Relaxed crystal structures

RuIn3 (P42/mnm), relaxed in HSE06+D3:
{"group": "P4_2/mnm", "cell": {"a": 6.928, "c": 7.123}, "sites": [["Ru", "4f", 0.1543, 0.1543, 0], ["In", "4c", 0, 0.5, 0], ["In", "8j", 0.345, 0.345, 0.2614]]}

KInTe2 (I4/mcm), relaxed in HSE06+D3:
{"group": "I4/mcm", "cell": {"a": 8.396, "c": 7.201}, "sites": [["K", "4a", 0, 0, 0.25], ["In", "4b", 0, 0.5, 0.25], ["Te", "8h", 0.1804, 0.6804, 0]]}

InGaTe3 (Cc), relaxed in HSE06+D3:
{"group": "Cc", "cell": {"a": 7.306, "b": 12.629, "c": 7.318, "beta": 109.81}, "sites": [["In", "4a", 0, 0.0892, 0], ["Ga", "4a", 0.0257, 0.253, 0.501], ["Te", "4a", 0.1076, 0.4201, 0.3484], ["Te", "4a", 0.1426, 0.275, 0.8843], ["Te", "4a", 0.1861, 0.0858, 0.4027]]}

ZnInGaTe4 (I-4), relaxed in HSE06+D3:
{"group": "I-4", "cell": {"a": 5.944, "c": 11.996}, "sites": [["Zn", "2a", 0, 0, 0], ["Ga", "2b", 0, 0, 0.5], ["In", "2c", 0, 0.5, 0.25], ["Te", "8g", 0.284, 0.221, 0.1298]]}
